Relaxed structures: Cc Cu2GeSe3(010) on Pnma YScO3(100)

2 cells of Cu2GeSe3(010) on 2 of YScO3(100), with [101] along [010]; the film is strained by +0.5% and −1.9% in the plane and +0.8% along its normal. The learned potential PET-MAD placed the film on the substrate, for up to three pairs of terminations. DFT then relaxed up to 6 Å on each side of the interface, with the rest of the substrate held and the rest of the film rigid, and the same atoms of each slab alone.

The interface (32 Cu, 16 Ge, 84 O, 28 Sc, 48 Se and 28 Y atoms), relaxed in r2SCAN+rVV10:
236
Lattice="0 7.8883 0 -10.8338 0 0 0 0 56" pbc="T T F"
O -7.402 0.138 6.707
O -1.985 0.138 6.707
O -7.402 3.809 6.705
O -1.985 3.809 6.705
O -10.26 1.974 7.153
O -4.843 1.974 7.153
Y -8.038 5.918 7.379
Y -2.621 5.918 7.379
Sc -5.586 0.116 7.563
Sc -0.169 0.116 7.563
Sc -5.587 3.831 7.562
Sc -0.17 3.831 7.562
Y -8.18 1.975 7.717
Y -2.763 1.975 7.717
O -5.923 5.918 7.716
O -0.506 5.918 7.716
O -9.261 4.487 8.662
O -3.844 4.487 8.662
O -9.26 7.346 8.662
O -3.843 7.346 8.662
O -6.433 0.506 9.311
O -1.016 0.506 9.311
O -6.435 3.435 9.309
O -1.018 3.435 9.309
O -8.845 1.973 9.984
O -3.428 1.973 9.984
Y -10.686 5.917 9.977
Y -5.269 5.917 9.977
Sc -8.161 0.02 10.346
Sc -2.744 0.02 10.346
Sc -8.161 3.925 10.347
Sc -2.744 3.925 10.347
O -7.448 5.917 10.594
O -2.031 5.917 10.594
Y -5.531 1.973 10.737
Y -0.114 1.973 10.737
O -9.79 4.484 11.492
O -4.373 4.484 11.492
O -9.788 7.349 11.492
O -4.371 7.349 11.492
O -7.1 0.532 12.103
O -1.683 0.532 12.103
O -7.1 3.413 12.103
O -1.683 3.413 12.103
Y -8.228 5.916 12.841
Y -2.811 5.916 12.841
O -10.132 1.972 12.879
O -4.715 1.972 12.879
Sc -5.417 0 13.205
Sc 0 0 13.205
Sc -5.417 3.944 13.205
Sc 0 3.944 13.205
O -6.119 5.916 13.531
O -0.702 5.916 13.531
Y -8.023 1.972 13.569
Y -2.606 1.972 13.569
O -9.151 4.476 14.306
O -3.734 4.476 14.306
O -9.151 7.357 14.306
O -3.734 7.357 14.306
O -6.442 0.532 14.961
O -1.025 0.532 14.961
O -6.442 3.413 14.961
O -1.025 3.413 14.961
O -8.827 1.972 15.736
O -3.41 1.972 15.736
Y -10.731 5.916 15.698
Y -5.314 5.916 15.698
Sc -8.125 0 16.062
Sc -2.708 0 16.062
Sc -8.125 3.944 16.062
Sc -2.708 3.944 16.062
Y -5.519 1.972 16.426
Y -0.103 1.972 16.426
O -7.423 5.916 16.388
O -2.006 5.916 16.388
O -9.809 4.476 17.164
O -4.392 4.476 17.164
O -9.809 7.357 17.164
O -4.392 7.357 17.164
O -7.1 0.532 17.818
O -1.683 0.532 17.818
O -7.1 3.413 17.818
O -1.683 3.413 17.818
O -10.132 1.972 18.594
O -4.715 1.972 18.594
Y -8.228 5.916 18.556
Y -2.811 5.916 18.556
Sc -5.417 0 18.92
Sc 0 0 18.92
Sc -5.417 3.944 18.92
Sc 0 3.944 18.92
O -6.119 5.916 19.246
O -0.702 5.916 19.246
Y -8.023 1.972 19.284
Y -2.606 1.972 19.284
O -9.151 4.476 20.021
O -3.734 4.476 20.021
O -9.151 7.357 20.021
O -3.734 7.357 20.021
O -6.446 0.575 20.646
O -1.031 3.368 20.648
O -1.024 0.493 20.663
O -6.44 3.449 20.659
O -8.801 1.985 21.494
O -3.389 1.958 21.491
Y -5.322 5.87 21.46
Y -10.749 5.963 21.473
Sc -8.107 -0.001 21.717
Sc -2.693 3.941 21.721
Sc -8.11 3.964 21.756
Sc -2.697 7.872 21.76
O -7.469 5.93 22.038
O -2.065 5.902 22.032
Y -0.115 1.923 22.136
Y -5.534 2.02 22.135
O -4.397 4.338 22.836
O -9.808 7.501 22.835
O -9.725 4.509 22.913
O -4.312 7.312 22.919
O -7.032 0.436 23.494
O -1.639 0.581 23.481
O -7.052 3.362 23.475
O -1.62 3.507 23.497
Y -2.746 5.803 24.248
Y -8.164 6.031 24.246
O -4.868 1.9 24.296
O -10.295 2.043 24.302
O -0.586 5.952 24.447
O -6.016 5.88 24.503
Sc -10.762 4.069 24.57
Sc -5.345 7.764 24.574
Y -8.205 1.881 24.711
Y -2.784 2.064 24.728
Sc -5.404 3.972 24.661
Sc -10.822 7.856 24.665
O -3.563 4.115 25.453
O -8.978 7.719 25.452
O -8.943 4.224 25.659
O -3.525 7.626 25.658
Se -1.293 1.756 27.132
Se -6.705 2.205 27.095
Cu -7.959 0.065 27.224
Cu -2.524 3.911 27.221
Ge -8.162 4.168 27.327
Se -1.211 5.913 27.349
Ge -2.742 7.668 27.325
Se -6.655 5.947 27.416
Se -4.007 3.926 29.148
Se -9.433 0.023 29.156
Se -4.178 0.039 29.168
Cu -0.009 1.926 29.23
Cu -5.441 2.039 29.172
Se -9.593 3.938 29.179
Cu -5.332 5.866 29.394
Cu -10.767 5.981 29.355
Ge -8.134 0.146 31.124
Cu -8.203 3.886 31.126
Ge -2.721 4.055 31.123
Cu -2.801 7.844 31.116
Se -1.423 1.942 31.153
Se -6.711 2.029 31.161
Se -6.852 5.891 31.2
Se -1.341 5.973 31.225
Se -4.019 0.013 33.173
Cu -5.463 1.908 33.173
Ge -0.026 2.077 33.201
Se -4.114 3.926 33.168
Se -9.436 3.957 33.173
Cu -0.046 5.853 33.173
Ge -5.443 6.021 33.201
Se -9.531 7.871 33.168
Cu -8.119 0.007 35.104
Se -6.804 1.978 35.139
Se -1.39 1.98 35.129
Cu -2.702 3.951 35.104
Se -6.807 5.924 35.129
Se -1.387 5.922 35.139
Cu -2.7 0.004 35.163
Cu -8.117 3.948 35.163
Se -9.436 0.015 37.096
Cu -0.045 1.912 37.094
Ge -5.443 2.079 37.068
Se -9.53 3.926 37.099
Se -4.019 3.959 37.096
Cu -5.462 5.856 37.094
Ge -0.026 6.023 37.068
Se -4.113 7.871 37.099
Ge -2.735 0.105 39.139
Se -6.823 1.954 39.107
Se -1.311 1.985 39.112
Cu -2.754 3.88 39.112
Ge -8.152 4.049 39.139
Se -6.728 5.929 39.112
Se -1.406 5.898 39.107
Cu -8.171 7.825 39.112
Cu -5.41 1.979 41.042
Cu -10.827 5.923 41.042
Se -9.513 0.006 41.077
Se -4.099 0.007 41.068
Cu -10.825 1.976 41.101
Se -9.516 3.952 41.068
Se -4.096 3.95 41.077
Cu -5.408 5.92 41.101
Ge -8.151 0.107 43.006
Se -6.727 1.987 43.034
Se -1.404 1.954 43.037
Cu -8.17 3.884 43.032
Ge -2.734 4.051 43.006
Se -6.821 5.899 43.037
Se -1.31 5.931 43.034
Cu -2.753 7.828 43.032
Cu -5.454 1.897 45.041
Cu -0.037 5.841 45.041
Ge -0.049 2.081 45.084
Se -9.428 3.943 45.053
Se -4.113 3.941 45.052
Ge -5.466 6.025 45.084
Se -9.53 7.885 45.052
Se -4.011 7.887 45.053
Se -6.803 2.027 47.021
Se -1.412 1.975 46.992
Se -6.829 5.92 46.992
Se -1.386 5.971 47.021
Cu -8.165 0.044 47.062
Cu -2.748 3.989 47.062
Cu -2.86 0.008 47.16
Cu -8.277 3.952 47.16
Cu -10.315 2.002 48.35
Cu -4.898 5.946 48.35
Ge -4.99 1.983 48.49
Ge -10.407 5.927 48.49
Se -3.939 3.932 49.165
Se -9.356 7.876 49.165
Se -4.006 0.043 49.275
Se -9.423 3.988 49.275

The strained slab of Cc Cu2GeSe3(010) alone (32 Cu, 16 Ge and 48 Se atoms), relaxed in r2SCAN+rVV10:
96
Lattice="0 7.8883 0 -10.8338 0 0 0 0 35.84" pbc="T T F"
Se -6.715 1.972 6.766
Se -1.298 5.914 6.766
Se -1.249 1.951 6.866
Se -6.667 5.897 6.867
Cu -7.63 0.003 7.644
Ge -7.693 3.927 7.568
Cu -2.213 3.945 7.644
Ge -2.276 7.869 7.567
Cu -5.558 1.992 8.856
Cu -0.037 1.994 8.945
Cu -5.453 5.937 8.945
Cu -0.141 5.937 8.856
Se -4.117 0.042 9.01
Se -4.122 3.935 9.035
Se -9.534 3.987 9.01
Se -9.539 7.88 9.036
Ge -8.179 0.104 10.955
Se -6.725 1.968 10.966
Se -1.416 1.956 10.966
Cu -8.168 3.872 10.981
Ge -2.763 4.048 10.955
Se -6.832 5.9 10.966
Se -1.308 5.912 10.966
Cu -2.751 7.816 10.981
Se -4.033 0.001 12.993
Cu -5.476 1.896 12.993
Ge -0.04 2.065 13.021
Se -9.45 3.945 12.993
Se -4.128 3.914 12.988
Cu -0.059 5.84 12.993
Ge -5.457 6.009 13.021
Se -9.545 7.858 12.988
Se -1.404 1.967 14.948
Cu -2.716 3.939 14.923
Se -6.821 5.911 14.948
Cu -8.133 7.883 14.923
Se -6.818 1.966 14.958
Cu -8.13 3.936 14.982
Se -1.401 5.91 14.958
Cu -2.713 7.88 14.982
Se -9.45 0.003 16.915
Cu -0.058 1.899 16.913
Ge -5.456 2.066 16.887
Se -9.543 3.914 16.918
Se -4.033 3.947 16.915
Cu -5.475 5.844 16.913
Ge -0.039 6.01 16.887
Se -4.127 7.858 16.918
Se -6.837 1.942 18.926
Se -1.324 1.973 18.931
Cu -2.768 3.868 18.931
Se -6.741 5.917 18.931
Se -1.42 5.886 18.926
Cu -8.184 7.812 18.931
Ge -2.748 0.093 18.959
Ge -8.165 4.037 18.959
Cu -5.424 1.966 20.861
Cu -0.005 1.964 20.921
Se -9.529 3.939 20.887
Se -4.109 3.938 20.896
Cu -5.422 5.908 20.921
Cu -0.007 5.911 20.861
Se -9.526 7.882 20.896
Se -4.112 7.883 20.887
Ge -8.165 0.094 22.825
Ge -2.748 4.038 22.825
Se -1.418 1.942 22.857
Se -6.741 1.975 22.854
Cu -8.184 3.872 22.851
Se -6.835 5.886 22.857
Se -1.324 5.919 22.854
Cu -2.767 7.816 22.851
Cu -5.468 1.885 24.861
Ge -0.063 2.069 24.903
Se -9.441 3.93 24.872
Se -4.126 3.928 24.871
Cu -0.051 5.829 24.861
Ge -5.48 6.013 24.903
Se -9.543 7.872 24.871
Se -4.024 7.875 24.872
Se -6.817 2.014 26.84
Se -1.425 1.963 26.811
Se -6.842 5.907 26.811
Se -1.4 5.958 26.84
Cu -8.179 0.032 26.882
Cu -2.762 3.976 26.882
Cu -8.291 3.94 26.979
Cu -2.874 7.884 26.979
Cu -10.329 1.99 28.169
Cu -4.912 5.934 28.169
Ge -5.004 1.971 28.31
Ge -10.421 5.915 28.31
Se -3.953 3.92 28.984
Se -9.37 7.864 28.984
Se -4.019 0.031 29.094
Se -9.436 3.975 29.094
